BeCu2PbS4 (I-42m)

BeCu2PbS4 was modelled from BeCu2SnS4 (I-42m; itself a constructed crystal) by replacing Sn by Pb.

How was it computed?
Structure relaxed by r2SCAN in the program VASP. Relaxed separately: PBEsol (VASP) and the machine-learned potential SevenNet-0.

Computing times, on virtual CPUs of a shared Intel Xeon server
Method | k-points | One run
r2SCAN (VASP) | 9×9×9 | not given
r2SCAN (GPAW) | 9×9×9 | 3.5 min on 8 CPUs
PBEsol (VASP) | 9×9×9 | not given
mBEEF (VASP) | 9×9×9 | not given
HSE06 (VASP) | 5×5×5 | not given
SevenNet-0 | n/a | under 1 s on 1 CPU
One run is the wall time to compute the 8-atom cell from scratch, at fixed geometry with those k-points, plus any analysis of its bands, orbitals and charges, which differs between methods.

The formation energy's elemental references include the S8 molecule. The density of states is a broadened average over interpolated bands, and can be 20% or more from the value at the Fermi level itself.

What does the calculation predict?
Property | r2SCAN | PBEsol | SevenNet-0
Formation energy (eV/atom) | −0.530 | −0.440 | −0.432
Volume per atom (Å³) | 19.09 | 18.65 | 19.41
Bulk modulus (GPa) | n/a | n/a | 76
Density of states at E_F (states/eV per atom) | 0.33 | 0.36 | n/a

It has no band gap in r2SCAN, and the states at the Fermi level are mainly Cu d and S p.

What is known of its stability?
At 0 K, SevenNet-0 finds no imaginary vibration in a supercell of 64 atoms.

Where are the atoms?
The crystal is tetragonal (I-42m). Its primitive cell in extended XYZ format, in Å:
8
Lattice="-2.692 2.692 5.2696 2.692 -2.692 5.2696 2.692 2.692 -5.2696" pbc="T T T"
Be 0 0 0
S -1.563 1.563 6.664
S 1.563 1.563 3.875
S 1.563 -1.563 6.664
S 1.129 1.129 -1.395
Cu 2.692 0 2.635
Cu 0 2.692 2.635
Pb 0 0 5.27